Relaxed structures: Cmmm BiTi8O7(010) on P21/c SrNb2O6(011)

4 cells of BiTi8O7(010) on 1 of SrNb2O6(011), with [100] along [100]; the film is strained by +2.4% and −1.4% in the plane and +0.1% along its normal. The learned potential PET-MAD placed the film on the substrate, for up to three pairs of terminations. DFT then relaxed up to 6 Å on each side of the interface, with the rest of the substrate held and the rest of the film rigid, and the same atoms of each slab alone.

The interface (8 Bi, 32 Nb, 152 O, 16 Sr and 64 Ti atoms), relaxed in r2SCAN+rVV10:
272
Lattice="7.6884 0 0 0.068 12.3395 0 0 0 50.4" pbc="T T F"
Sr 1.991 1.761 7.244
O 0.423 5.968 7.228
O 3.599 5.958 7.23
Sr 2.027 7.786 7.475
O 2.042 10.534 7.722
O 0.285 3.145 8.102
O 3.701 3.142 8.103
O 0.355 0.368 8.336
O 5.856 10.974 8.284
O 3.623 0.388 8.371
O 4.095 8.832 8.426
O 7.663 8.843 8.405
Nb 0.084 10.879 8.51
Nb 3.833 10.868 8.511
Nb 0.107 4.96 8.651
Nb 3.9 4.954 8.658
O 5.848 4.943 8.767
O 5.847 1.675 9.386
O 2.004 5.086 9.366
O 1.982 1.916 9.948
Nb 0.034 1.985 9.89
Nb 4.052 1.98 9.864
O 2.015 8.249 10.028
O 4.233 6.468 10.193
O 7.479 6.474 10.187
Nb 0.081 8.264 10.259
Nb 4.036 8.268 10.269
O 0.306 10.637 10.296
O 3.672 10.629 10.301
O 4.156 3.649 10.647
O 5.862 8.827 10.637
O 7.541 3.649 10.656
O 7.411 0.945 11.475
O 4.222 0.958 11.479
Sr 5.855 11.293 11.533
Sr 1.999 4.279 11.801
Sr 5.846 5.15 11.762
O 0.429 8.57 12.221
O 3.57 8.565 12.216
Sr 2.008 10.664 12.233
O 1.949 0.755 12.969
O 0.333 5.719 13.103
O 3.654 5.716 13.098
Nb 3.713 1.162 13.438
O 5.832 7.374 13.425
O 4.205 11.376 13.357
O 7.525 11.377 13.362
Nb 7.643 1.193 13.467
O 0.43 3.023 13.556
O 3.501 3.029 13.586
Nb 7.677 7.501 13.74
O 5.798 1.372 13.755
Nb 3.748 7.507 13.782
O 5.842 4.389 14.257
O 1.983 7.645 14.388
Nb 0.148 4.532 14.904
Nb 4.077 4.527 14.862
O 2.026 10.661 14.889
O 4.323 9.005 15.058
O 7.394 9.01 15.088
O 1.992 4.659 15.219
Nb 0.182 10.841 15.177
Nb 4.111 10.871 15.206
O 0.299 0.656 15.282
O 3.62 0.657 15.287
O 4.171 6.318 15.546
O 7.491 6.314 15.542
O 5.876 11.279 15.675
Sr 5.804 1.401 16.444
O 7.36 3.524 16.435
O 4.289 3.545 16.456
Sr 1.986 6.813 16.829
Sr 5.838 7.75 16.797
Sr 1.952 0.822 17.182
O 0.464 11.039 17.191
O 3.535 11.017 17.169
O 1.949 3.284 17.95
O 0.333 8.248 18.084
O 3.654 8.245 18.08
O 4.137 1.566 18.338
O 7.457 1.567 18.344
Nb 3.713 3.691 18.419
Nb 7.643 3.722 18.448
O 5.832 9.903 18.406
O 0.43 5.553 18.537
O 3.501 5.558 18.567
O 5.798 3.901 18.736
Nb 7.677 10.03 18.721
Nb 3.748 10.036 18.763
O 5.842 6.918 19.238
O 1.983 10.174 19.369
Nb 4.077 7.056 19.844
O 1.958 0.851 19.87
Nb 0.148 7.061 19.885
O 4.323 11.534 20.039
O 7.394 11.539 20.069
Nb 0.114 1.03 20.159
Nb 4.043 1.061 20.187
O 1.992 7.188 20.2
O 0.299 3.185 20.263
O 3.62 3.186 20.268
O 4.171 8.847 20.527
O 7.491 8.843 20.523
O 5.808 1.468 20.656
O 4.249 6 21.405
O 7.404 5.992 21.4
Sr 5.815 3.908 21.467
Sr 5.832 10.249 21.8
Sr 1.985 9.409 21.884
O 0.367 1.29 22.149
O 3.511 1.271 22.14
Sr 1.963 3.358 22.071
O 1.971 5.824 22.972
O 0.211 10.867 23.022
O 3.774 10.872 23.037
O 4.028 3.999 23.4
O 7.601 3.996 23.405
Nb 0.085 6.288 23.394
Nb 3.826 6.29 23.39
O 0.283 8.11 23.463
O 3.679 8.114 23.46
O 5.78 0.285 23.637
O 5.814 6.262 23.572
Nb 0.021 0.286 23.72
Nb 3.712 0.298 23.755
O 1.915 0.482 24.22
O 5.833 9.321 24.61
O 1.992 9.698 24.664
Nb 0.105 9.672 24.948
Nb 3.895 9.683 24.943
O 4.114 1.862 25.105
O 7.458 1.865 25.118
Nb 3.929 3.735 25.223
Nb 7.701 3.725 25.226
O 0.19 5.784 25.244
O 3.733 5.788 25.24
O 4.068 11.438 25.52
O 7.612 11.432 25.511
O 1.96 3.64 25.623
O 5.801 4.023 25.758
Sr 5.81 6.902 26.142
Sr 5.777 0.496 26.382
O 0.209 8.695 26.53
O 3.77 8.704 26.525
O 4.359 4.023 28.234
O 7.238 4.027 28.233
O 7.156 6.952 28.245
O 4.4 1.008 28.331
O 7.168 1.011 28.331
O 4.469 6.953 28.25
O 4.489 10.457 28.28
O 7.193 10.452 28.286
Ti 0.386 8.704 28.505
Ti 3.581 8.727 28.5
O 1.966 7.142 29.016
O 1.998 10.235 29.02
O 1.94 0.97 29.093
Ti 0.511 2.529 29.102
Ti 3.383 2.533 29.102
O 1.955 4.088 29.094
Ti 0.5 5.574 29.065
Ti 3.423 5.58 29.064
Ti 0.54 11.801 29.107
Ti 3.462 11.807 29.109
Ti 5.798 4.046 29.545
Ti 5.815 7.265 29.614
Ti 5.838 10.133 29.606
Ti 5.784 1.014 29.682
Ti 1.972 7.219 31.02
Ti 1.993 10.168 31.036
Ti 1.941 1.007 31.127
Ti 1.956 4.053 31.117
O 5.799 4.108 31.543
O 5.784 0.96 31.632
Ti 7.236 5.617 31.649
O 5.816 7.118 31.594
O 5.836 10.264 31.602
Ti 4.391 2.543 31.71
Ti 7.193 2.539 31.707
Ti 4.378 5.622 31.651
Ti 4.411 8.696 31.731
Ti 7.241 8.691 31.729
Ti 4.414 11.77 31.692
Ti 7.277 11.765 31.69
O 0.593 4.077 32.545
O 3.318 4.089 32.546
O 0.639 7.121 32.519
O 3.306 7.136 32.519
O 0.664 10.245 32.529
O 3.319 10.259 32.531
O 0.581 0.985 32.556
O 3.297 0.995 32.556
Ti 0.634 0.936 34.526
Ti 3.255 1.025 34.531
O 1.949 2.526 34.53
Bi 5.795 2.528 34.526
Ti 0.651 4.021 34.526
Ti 3.272 4.109 34.531
O 1.966 5.61 34.53
Bi 5.812 5.613 34.526
Ti 0.668 7.106 34.526
Ti 3.289 7.194 34.531
O 1.983 8.695 34.53
Bi 5.829 8.698 34.526
Ti 0.685 10.191 34.526
Ti 3.306 10.279 34.531
O 2.001 11.78 34.53
Bi 5.846 11.783 34.526
O 0.563 0.988 36.533
O 3.31 0.978 36.534
O 0.58 4.072 36.533
O 3.327 4.063 36.534
O 3.344 7.148 36.534
O 0.597 7.157 36.533
O 0.614 10.242 36.533
O 3.361 10.233 36.534
Ti 4.378 2.532 37.397
Ti 7.204 2.519 37.4
Ti 4.395 5.617 37.397
Ti 7.221 5.604 37.4
Ti 4.412 8.702 37.397
Ti 7.239 8.688 37.4
Ti 4.429 11.787 37.397
Ti 7.255 11.773 37.4
O 5.784 0.981 37.516
O 5.801 4.066 37.516
O 5.818 7.151 37.516
O 5.835 10.236 37.516
Ti 1.939 0.981 37.961
Ti 1.956 4.066 37.961
Ti 1.973 7.151 37.961
Ti 1.99 10.236 37.961
Ti 5.78 0.985 39.473
Ti 5.797 4.07 39.473
Ti 5.814 7.154 39.473
Ti 5.831 10.239 39.473
O 1.937 0.982 39.948
O 1.954 4.067 39.948
O 1.971 7.152 39.948
O 1.988 10.237 39.948
Ti 0.556 2.528 40.048
Ti 3.337 2.523 40.045
Ti 0.573 5.612 40.048
Ti 3.354 5.608 40.045
Ti 0.59 8.697 40.048
Ti 3.371 8.693 40.045
Ti 0.607 11.782 40.048
Ti 3.388 11.777 40.045
O 4.414 0.979 40.892
O 7.146 0.988 40.893
O 4.431 4.064 40.892
O 7.163 4.073 40.893
O 4.448 7.149 40.892
O 7.18 7.158 40.893
O 4.465 10.234 40.892
O 7.197 10.242 40.893
Ti 4.457 0.98 42.781
Ti 7.092 0.969 42.783
Ti 4.474 4.064 42.781
Ti 7.109 4.054 42.783
Ti 4.491 7.149 42.781
Ti 7.126 7.138 42.783
Ti 4.508 10.234 42.781
Ti 7.143 10.223 42.783
O 5.783 2.52 43.036
O 5.8 5.605 43.036
O 5.817 8.69 43.036
O 5.834 11.774 43.036
Bi 1.941 2.521 43.153
Bi 1.958 5.606 43.153
Bi 1.975 8.69 43.153
Bi 1.992 11.775 43.153

The strained slab of Cmmm BiTi8O7(010) alone (8 Bi, 56 O and 64 Ti atoms), relaxed in r2SCAN+rVV10:
128
Lattice="7.6884 0 0 0.068 12.3395 0 0 0 28" pbc="T T F"
O 4.367 0.968 6.577
O 7.213 0.978 6.577
O 4.385 4.053 6.577
O 7.23 4.063 6.577
O 4.402 7.138 6.577
O 7.247 7.148 6.577
O 4.418 10.223 6.577
O 7.264 10.233 6.577
Ti 0.481 2.515 7.334
Ti 3.428 2.516 7.334
Ti 0.498 5.6 7.334
Ti 3.445 5.601 7.334
Ti 0.515 8.685 7.334
Ti 3.462 8.686 7.334
Ti 0.532 11.77 7.334
Ti 3.479 11.771 7.334
O 1.946 0.973 7.363
O 1.963 4.058 7.363
O 1.98 7.143 7.363
O 1.997 10.228 7.363
Ti 5.79 0.973 7.851
Ti 5.808 4.058 7.851
Ti 5.824 7.143 7.851
Ti 5.842 10.228 7.851
Ti 1.945 0.973 9.378
Ti 1.962 4.058 9.378
Ti 1.979 7.143 9.378
Ti 1.996 10.228 9.378
O 5.79 0.973 9.832
O 5.806 4.058 9.832
O 5.824 7.143 9.832
O 5.84 10.228 9.832
Ti 4.375 2.518 9.968
Ti 7.221 2.513 9.966
Ti 4.392 5.603 9.969
Ti 7.238 5.598 9.966
Ti 4.409 8.688 9.968
Ti 7.255 8.683 9.966
Ti 4.426 11.773 9.968
Ti 7.272 11.768 9.966
O 0.584 0.967 10.824
O 3.306 0.98 10.825
O 0.601 4.052 10.824
O 3.323 4.064 10.825
O 0.618 7.137 10.824
O 3.34 7.149 10.825
O 0.635 10.222 10.824
O 3.357 10.234 10.825
Ti 0.64 0.926 12.815
Ti 3.261 1.014 12.82
O 1.955 2.515 12.819
Bi 5.801 2.518 12.815
Ti 0.657 4.011 12.815
Ti 3.278 4.099 12.82
O 1.972 5.6 12.819
Bi 5.818 5.603 12.815
Ti 0.674 7.096 12.815
Ti 3.295 7.184 12.82
O 1.989 8.685 12.819
Bi 5.835 8.687 12.815
Ti 0.691 10.18 12.815
Ti 3.312 10.268 12.82
O 2.006 11.77 12.819
Bi 5.852 11.772 12.815
O 0.568 0.977 14.823
O 3.315 0.968 14.824
O 0.585 4.062 14.823
O 3.332 4.053 14.824
O 0.602 7.147 14.823
O 3.349 7.138 14.824
O 0.619 10.232 14.823
O 3.366 10.222 14.824
Ti 4.384 2.521 15.687
Ti 7.21 2.508 15.69
Ti 4.401 5.606 15.687
Ti 7.227 5.593 15.69
Ti 4.418 8.691 15.687
Ti 7.244 8.678 15.69
Ti 4.435 11.776 15.687
Ti 7.261 11.763 15.69
O 5.789 0.971 15.805
O 5.806 4.055 15.805
O 5.823 7.14 15.805
O 5.84 10.225 15.805
Ti 1.944 0.971 16.251
Ti 1.961 4.056 16.251
Ti 1.978 7.141 16.251
Ti 1.995 10.225 16.251
Ti 5.785 0.974 17.762
Ti 5.802 4.059 17.762
Ti 5.819 7.144 17.762
Ti 5.836 10.229 17.762
O 1.943 0.972 18.237
O 1.96 4.057 18.237
O 1.977 7.141 18.237
O 1.994 10.226 18.237
Ti 0.562 2.517 18.337
Ti 3.342 2.512 18.335
Ti 0.579 5.602 18.337
Ti 3.359 5.597 18.335
Ti 0.596 8.687 18.337
Ti 3.376 8.682 18.335
Ti 0.613 11.771 18.337
Ti 3.393 11.767 18.335
O 4.419 0.968 19.182
O 7.152 0.977 19.182
O 4.436 4.053 19.182
O 7.169 4.062 19.182
O 4.453 7.138 19.182
O 7.186 7.147 19.182
O 4.47 10.223 19.182
O 7.203 10.232 19.182
Ti 4.463 0.969 21.07
Ti 7.098 0.958 21.073
Ti 7.114 4.043 21.073
Ti 4.48 4.054 21.07
Ti 4.497 7.138 21.07
Ti 7.131 7.128 21.073
Ti 4.514 10.223 21.07
Ti 7.149 10.213 21.073
O 5.788 2.509 21.326
O 5.805 5.594 21.326
O 5.822 8.679 21.326
O 5.839 11.764 21.326
Bi 1.947 2.51 21.442
Bi 1.964 5.595 21.442
Bi 1.981 8.68 21.442
Bi 1.998 11.764 21.442

The interface (8 Bi, 32 Nb, 152 O, 16 Sr and 64 Ti atoms), relaxed in r2SCAN+rVV10:
272
Lattice="7.6884 0 0 0.068 12.3395 0 0 0 50.4" pbc="T T F"
Sr 5.852 2.685 7.321
O 0.457 5.996 7.381
O 3.548 5.989 7.369
Sr 2.015 7.868 7.572
O 2.014 10.557 7.905
O 0.277 3.164 8.244
O 3.728 3.166 8.242
O 5.855 11.012 8.354
O 4.09 8.848 8.541
O 7.626 8.851 8.534
O 0.28 0.423 8.619
O 3.631 0.425 8.643
O 5.845 4.806 8.617
Nb 0.127 10.934 8.643
Nb 3.847 10.937 8.647
Nb 0.146 4.992 8.809
Nb 3.846 4.99 8.804
O 5.824 1.787 9.474
O 2.001 5.1 9.541
Nb 0.125 2.006 10.026
Nb 3.98 2.013 10.023
O 2.005 8.199 10.127
O 4.329 6.471 10.248
O 1.997 2.018 10.337
O 7.382 6.472 10.259
Nb 0.076 8.268 10.349
Nb 4.057 8.282 10.357
O 0.316 10.611 10.428
O 3.693 10.611 10.435
O 4.153 3.711 10.768
O 7.526 3.698 10.757
O 5.856 8.841 10.765
O 4.259 0.98 11.613
O 7.381 0.97 11.591
Sr 5.862 11.292 11.658
Sr 5.845 5.147 11.925
Sr 1.992 4.251 11.956
O 3.563 8.536 12.323
O 0.425 8.552 12.334
Sr 2.012 10.64 12.359
O 1.949 0.755 13.092
O 0.333 5.719 13.225
O 3.654 5.716 13.221
O 5.832 7.374 13.548
O 4.205 11.376 13.48
O 7.525 11.377 13.485
Nb 3.713 1.162 13.561
Nb 7.643 1.193 13.59
O 0.43 3.023 13.679
O 3.501 3.029 13.709
O 5.798 1.372 13.878
Nb 3.748 7.507 13.905
Nb 7.677 7.501 13.863
O 5.842 4.389 14.379
O 1.983 7.645 14.511
Nb 0.148 4.532 15.027
Nb 4.077 4.527 14.985
O 2.026 10.661 15.012
O 4.323 9.005 15.181
O 7.394 9.01 15.211
O 1.992 4.659 15.342
Nb 0.182 10.841 15.3
Nb 4.111 10.871 15.329
O 0.299 0.656 15.405
O 3.62 0.657 15.41
O 4.171 6.318 15.669
O 7.491 6.314 15.664
O 5.876 11.279 15.798
Sr 5.804 1.401 16.567
O 4.289 3.545 16.579
O 7.36 3.524 16.557
Sr 5.838 7.75 16.92
Sr 1.986 6.813 16.951
Sr 1.952 0.822 17.304
O 0.464 11.039 17.314
O 3.535 11.017 17.292
O 1.949 3.284 18.073
O 0.333 8.248 18.206
O 3.654 8.245 18.202
O 4.137 1.566 18.461
O 7.457 1.567 18.466
Nb 3.713 3.691 18.542
O 5.832 9.903 18.529
Nb 7.643 3.722 18.571
O 0.43 5.553 18.66
O 3.501 5.558 18.69
Nb 7.677 10.03 18.844
O 5.798 3.901 18.859
Nb 3.748 10.036 18.886
O 5.842 6.918 19.36
O 1.983 10.174 19.492
O 1.958 0.851 19.993
Nb 0.148 7.061 20.008
Nb 4.077 7.056 19.966
O 4.323 11.534 20.162
O 7.394 11.539 20.192
Nb 0.114 1.03 20.281
Nb 4.043 1.061 20.31
O 1.992 7.188 20.323
O 0.299 3.185 20.386
O 3.62 3.186 20.391
O 4.171 8.847 20.65
O 7.491 8.843 20.645
O 5.808 1.468 20.779
O 4.261 6.016 21.538
O 7.399 6.004 21.53
Sr 5.814 3.908 21.561
Sr 1.978 9.407 21.947
Sr 5.831 10.291 21.91
O 0.375 1.269 22.28
O 3.493 1.253 22.253
Sr 1.96 3.306 22.258
O 1.969 5.753 23.079
O 0.29 10.831 23.186
O 3.681 10.816 23.174
O 5.761 0.19 23.46
O 4.128 3.998 23.513
O 7.51 4 23.525
Nb 0.084 6.274 23.519
Nb 3.787 6.265 23.513
O 0.428 8.089 23.64
O 3.53 8.089 23.642
O 5.821 6.367 23.713
Nb 7.605 0.289 23.847
Nb 3.771 0.273 23.856
O 1.931 0.429 24.33
O 5.828 9.435 24.337
Nb 3.932 9.659 25.015
Nb 7.655 9.662 24.993
O 4.153 1.822 25.163
O 7.441 1.824 25.181
Nb 0.027 3.67 25.338
Nb 3.948 3.659 25.327
O 0.208 5.738 25.35
O 3.722 5.74 25.339
O 1.987 9.725 25.258
O 1.968 3.533 25.439
O 4.159 11.428 25.593
O 7.486 11.432 25.595
O 5.804 4.015 26.037
Sr 5.807 6.69 26.186
O 4.41 8.708 26.572
O 7.235 8.71 26.567
Sr 1.972 11.975 26.595
O 0.501 3.932 28.104
O 3.383 3.939 28.11
O 0.55 6.939 28.206
O 3.364 6.945 28.2
O 0.651 10.408 28.208
O 3.306 10.407 28.212
O 0.545 0.909 28.257
O 3.3 0.914 28.253
Ti 4.225 8.693 28.536
Ti 7.405 8.707 28.525
O 5.798 6.973 28.925
O 5.768 0.917 29.023
Ti 4.333 2.443 28.997
Ti 7.219 2.446 28.995
O 5.785 4.011 29.044
Ti 4.295 5.486 28.997
Ti 7.291 5.489 28.998
O 5.824 10.17 28.97
Ti 4.385 11.741 29.049
Ti 7.272 11.744 29.055
Ti 1.94 3.951 29.442
Ti 1.958 7.192 29.476
Ti 1.925 0.961 29.603
Ti 1.977 10.075 29.578
Ti 5.803 7.12 30.945
Ti 5.786 3.973 31.043
Ti 5.822 10.095 30.975
Ti 5.769 0.935 31.055
O 1.941 4.032 31.446
O 1.958 7.037 31.481
O 1.925 0.895 31.559
Ti 0.531 2.469 31.627
Ti 3.333 2.464 31.624
Ti 0.523 5.547 31.562
Ti 3.374 5.542 31.56
O 1.977 10.188 31.554
Ti 0.558 11.702 31.632
Ti 3.412 11.698 31.628
Ti 0.557 8.612 31.656
Ti 3.377 8.608 31.653
O 4.47 7.041 32.441
O 7.134 7.054 32.442
O 4.412 0.916 32.482
O 7.124 0.927 32.483
O 4.415 4.001 32.467
O 7.155 4.013 32.468
O 4.489 10.166 32.459
O 7.152 10.179 32.462
Ti 4.463 0.863 34.45
Ti 7.084 0.951 34.455
Bi 1.936 2.455 34.45
O 5.779 2.452 34.455
Ti 4.481 3.948 34.45
Ti 7.101 4.036 34.455
Bi 1.953 5.54 34.45
O 5.796 5.537 34.455
Ti 4.497 7.032 34.45
Ti 7.118 7.121 34.455
Bi 1.97 8.624 34.45
O 5.813 8.622 34.455
Ti 4.514 10.117 34.45
Ti 7.135 10.206 34.455
Bi 1.987 11.709 34.45
O 5.83 11.707 34.455
O 4.392 0.914 36.458
O 7.139 0.905 36.459
O 4.409 3.999 36.458
O 7.156 3.99 36.459
O 4.426 7.084 36.458
O 7.173 7.074 36.459
O 4.443 10.168 36.458
O 7.19 10.159 36.459
Ti 3.345 2.445 37.325
Ti 0.519 2.458 37.322
Ti 0.536 5.543 37.322
Ti 3.362 5.53 37.325
Ti 0.553 8.628 37.322
Ti 3.379 8.615 37.325
Ti 0.57 11.713 37.322
Ti 3.396 11.7 37.325
O 1.924 0.908 37.44
O 1.941 3.993 37.44
O 1.958 7.077 37.44
O 1.976 10.162 37.44
Ti 5.768 0.908 37.886
Ti 5.785 3.993 37.886
Ti 5.802 7.077 37.886
Ti 5.819 10.162 37.886
Ti 1.921 0.911 39.397
Ti 1.938 3.996 39.397
Ti 1.955 7.081 39.397
Ti 1.972 10.166 39.397
O 5.766 0.909 39.873
O 5.783 3.994 39.873
O 5.801 7.079 39.873
O 5.817 10.163 39.873
Ti 7.166 2.449 39.97
Ti 4.385 2.454 39.972
Ti 4.402 5.539 39.972
Ti 7.183 5.534 39.97
Ti 4.419 8.624 39.972
Ti 7.2 8.619 39.97
Ti 4.436 11.709 39.972
Ti 7.217 11.704 39.97
O 0.555 0.905 40.817
O 3.287 0.914 40.817
O 0.572 3.99 40.817
O 3.304 3.999 40.817
O 0.589 7.075 40.817
O 3.321 7.084 40.817
O 0.606 10.16 40.817
O 3.338 10.169 40.817
Ti 0.598 0.906 42.706
Ti 3.233 0.895 42.708
Ti 0.615 3.991 42.706
Ti 3.25 3.98 42.708
Ti 0.632 7.075 42.706
Ti 3.267 7.065 42.708
Ti 3.284 10.15 42.708
Ti 0.649 10.16 42.706
O 1.924 2.446 42.961
O 1.941 5.531 42.961
O 1.958 8.616 42.961
O 1.974 11.701 42.961
Bi 5.77 2.447 43.078
Bi 5.787 5.532 43.078
Bi 5.804 8.617 43.078
Bi 5.821 11.702 43.078

The interface (8 Bi, 32 Nb, 152 O, 16 Sr and 64 Ti atoms), relaxed in r2SCAN+rVV10:
272
Lattice="7.6884 0 0 0.068 12.3395 0 0 0 50.4" pbc="T T F"
Sr 1.991 1.761 7.108
O 0.423 5.968 7.093
O 3.599 5.958 7.094
Sr 2.027 7.786 7.34
O 2.042 10.534 7.586
O 0.285 3.145 7.966
O 3.701 3.142 7.967
O 5.856 10.974 8.148
O 0.355 0.368 8.2
O 3.623 0.388 8.236
O 4.095 8.832 8.29
O 7.663 8.843 8.269
Nb 0.084 10.879 8.375
Nb 3.833 10.868 8.375
Nb 0.107 4.96 8.515
Nb 3.9 4.954 8.522
O 5.848 4.943 8.632
O 2.004 5.086 9.231
O 5.847 1.675 9.25
Nb 4.052 1.98 9.729
O 1.982 1.916 9.812
Nb 0.034 1.985 9.754
O 2.015 8.249 9.893
O 4.233 6.468 10.057
O 7.479 6.474 10.052
Nb 0.081 8.264 10.123
Nb 4.036 8.268 10.133
O 0.306 10.637 10.16
O 3.672 10.629 10.166
O 4.156 3.649 10.512
O 7.541 3.649 10.521
O 5.862 8.827 10.502
O 7.411 0.945 11.34
O 4.222 0.958 11.344
Sr 5.855 11.293 11.397
Sr 5.846 5.15 11.627
Sr 1.999 4.279 11.665
O 0.429 8.57 12.085
O 3.57 8.565 12.081
Sr 2.008 10.664 12.098
O 1.949 0.755 12.834
O 0.333 5.719 12.967
O 3.654 5.716 12.963
O 4.205 11.376 13.221
O 7.525 11.377 13.227
Nb 3.713 1.162 13.302
Nb 7.643 1.193 13.331
O 5.832 7.374 13.29
O 0.43 3.023 13.421
O 3.501 3.029 13.451
O 5.798 1.372 13.62
Nb 3.748 7.507 13.646
Nb 7.677 7.501 13.605
O 5.842 4.389 14.121
O 1.983 7.645 14.252
Nb 4.077 4.527 14.727
Nb 0.148 4.532 14.768
O 2.026 10.661 14.754
O 4.323 9.005 14.922
O 7.394 9.01 14.953
Nb 0.182 10.841 15.042
O 0.299 0.656 15.146
O 1.992 4.659 15.083
Nb 4.111 10.871 15.071
O 3.62 0.657 15.152
O 4.171 6.318 15.41
O 7.491 6.314 15.406
O 5.876 11.279 15.54
Sr 5.804 1.401 16.308
O 4.289 3.545 16.321
O 7.36 3.524 16.299
Sr 1.986 6.813 16.693
Sr 5.838 7.75 16.661
Sr 1.952 0.822 17.046
O 3.535 11.017 17.033
O 0.464 11.039 17.055
O 1.949 3.284 17.815
O 0.333 8.248 17.948
O 3.654 8.245 17.944
O 4.137 1.566 18.203
O 7.457 1.567 18.208
Nb 3.713 3.691 18.284
Nb 7.643 3.722 18.313
O 5.832 9.903 18.271
O 0.43 5.553 18.402
O 3.501 5.558 18.432
O 5.798 3.901 18.601
Nb 3.748 10.036 18.628
Nb 7.677 10.03 18.586
O 5.842 6.918 19.102
O 1.983 10.174 19.233
O 1.958 0.851 19.735
Nb 0.148 7.061 19.75
Nb 4.077 7.056 19.708
O 4.323 11.534 19.904
O 7.394 11.539 19.934
Nb 0.114 1.03 20.023
Nb 4.043 1.061 20.052
O 0.299 3.185 20.127
O 3.62 3.186 20.133
O 1.992 7.188 20.065
O 4.171 8.847 20.392
O 7.491 8.843 20.387
O 5.808 1.468 20.521
Sr 5.812 3.926 21.287
O 4.239 6.025 21.28
O 7.41 6.015 21.274
Sr 1.985 9.346 21.75
Sr 5.831 10.186 21.775
O 0.4 1.229 22.015
O 3.465 1.199 21.997
Sr 1.963 3.327 21.975
O 1.967 5.773 22.868
O 0.279 10.726 23.016
O 3.703 10.724 23.016
O 4.101 4.019 23.198
O 7.52 4.013 23.203
Nb 3.821 6.272 23.246
Nb 0.091 6.27 23.25
O 5.776 0.145 23.401
O 5.812 6.326 23.41
O 0.371 8.067 23.486
O 3.582 8.072 23.486
Nb 0.036 0.21 23.556
Nb 3.691 0.211 23.587
O 1.908 0.278 24.104
O 5.826 9.309 24.352
O 4.03 1.801 24.8
O 7.532 1.795 24.82
Nb 3.931 9.67 24.945
Nb 0.021 3.685 25.019
Nb 3.917 3.697 25.016
Nb 0.053 9.664 24.952
O 0.131 5.697 25.124
O 3.791 5.705 25.12
O 1.986 9.592 25.061
O 1.957 3.567 25.169
O 4.188 11.437 25.47
O 7.471 11.427 25.473
O 5.793 3.727 25.748
Sr 5.811 6.936 25.817
Sr 5.766 0.799 26.014
O 4.284 8.749 26.574
O 7.366 8.737 26.572
Bi 1.936 0.883 28.245
O 5.811 6.918 28.372
Bi 1.97 7.051 28.422
O 5.78 0.987 28.491
Bi 1.951 3.974 28.521
Ti 4.536 8.636 28.538
Ti 7.112 8.627 28.536
O 5.831 10.248 28.522
Bi 1.985 10.176 28.632
O 5.796 3.942 28.684
Ti 4.371 2.506 28.82
Ti 7.215 2.491 28.819
Ti 4.41 5.391 28.813
Ti 7.185 5.381 28.811
Ti 4.493 11.765 28.812
Ti 7.182 11.757 28.815
O 4.463 8.591 30.59
O 7.178 8.595 30.59
O 4.439 2.43 30.724
O 7.135 2.436 30.724
O 4.455 5.526 30.697
O 7.152 5.532 30.695
O 4.491 11.708 30.699
O 7.184 11.715 30.701
Ti 0.534 0.901 31.516
Ti 3.337 0.899 31.516
Ti 0.549 3.98 31.517
Ti 3.353 3.978 31.518
Ti 0.575 7.084 31.48
Ti 3.362 7.082 31.48
Ti 0.596 10.133 31.484
Ti 3.375 10.131 31.485
O 1.943 2.43 31.614
O 1.96 5.531 31.624
O 1.977 8.599 31.636
O 1.994 11.702 31.631
Ti 5.787 2.442 32.132
Ti 5.803 5.531 32.123
Ti 5.82 8.611 32.054
Ti 5.836 11.671 32.126
Ti 1.946 2.438 33.626
Ti 1.963 5.523 33.626
Ti 1.98 8.607 33.626
Ti 1.997 11.692 33.626
O 5.79 2.437 34.068
O 5.807 5.522 34.068
O 5.824 8.607 34.068
O 5.841 11.691 34.068
Ti 4.366 0.907 34.19
Ti 7.198 0.887 34.185
Ti 4.383 3.992 34.19
Ti 7.215 3.972 34.185
Ti 4.4 7.077 34.19
Ti 7.232 7.057 34.185
Ti 7.249 10.142 34.185
Ti 4.417 10.162 34.19
O 0.569 2.443 35.052
O 3.319 2.436 35.053
O 0.586 5.528 35.052
O 3.336 5.521 35.053
O 0.603 8.613 35.052
O 3.353 8.606 35.053
O 0.62 11.698 35.052
O 3.37 11.691 35.053
O 1.939 0.895 37.061
Bi 5.784 0.898 37.056
Ti 0.641 2.391 37.056
Ti 3.261 2.479 37.061
O 1.956 3.98 37.061
Bi 5.801 3.983 37.056
Ti 0.658 5.476 37.056
Ti 3.278 5.564 37.061
O 1.973 7.065 37.061
Bi 5.818 7.067 37.056
Ti 0.675 8.56 37.056
Ti 3.295 8.649 37.061
O 1.99 10.15 37.061
Bi 5.835 10.152 37.056
Ti 0.692 11.645 37.056
Ti 3.312 11.733 37.061
O 0.545 2.434 39.057
O 3.345 2.447 39.06
O 0.563 5.519 39.057
O 3.362 5.532 39.06
O 0.58 8.604 39.057
O 3.379 8.617 39.06
O 0.597 11.689 39.057
O 3.396 11.701 39.06
Ti 4.383 0.903 39.952
Ti 7.184 0.896 39.955
Ti 4.4 3.988 39.952
Ti 7.202 3.981 39.955
Ti 4.417 7.073 39.952
Ti 7.218 7.066 39.955
Ti 4.434 10.158 39.952
Ti 7.236 10.151 39.955
O 5.792 2.441 40.078
O 5.809 5.526 40.078
O 5.826 8.611 40.078
O 5.843 11.696 40.078
Ti 1.945 2.44 40.436
Ti 1.962 5.525 40.436
Ti 1.979 8.61 40.436
Ti 1.996 11.695 40.436
Ti 5.789 2.446 42.098
Ti 5.806 5.531 42.098
Ti 5.823 8.616 42.098
Ti 5.84 11.7 42.098
O 1.945 2.44 42.403
O 1.962 5.525 42.403
O 1.979 8.61 42.403
O 1.996 11.695 42.403
Ti 0.473 0.903 42.52
Ti 3.402 0.9 42.516
Ti 0.49 3.988 42.52
Ti 3.419 3.985 42.516
Ti 0.507 7.073 42.52
Ti 3.436 7.069 42.516
Ti 0.524 10.158 42.52
Ti 3.453 10.154 42.516
O 4.313 2.437 43.316
O 7.265 2.451 43.317
O 4.33 5.522 43.316
O 7.282 5.536 43.317
O 4.347 8.607 43.316
O 7.299 8.621 43.317
O 4.364 11.692 43.316
O 7.316 11.706 43.317
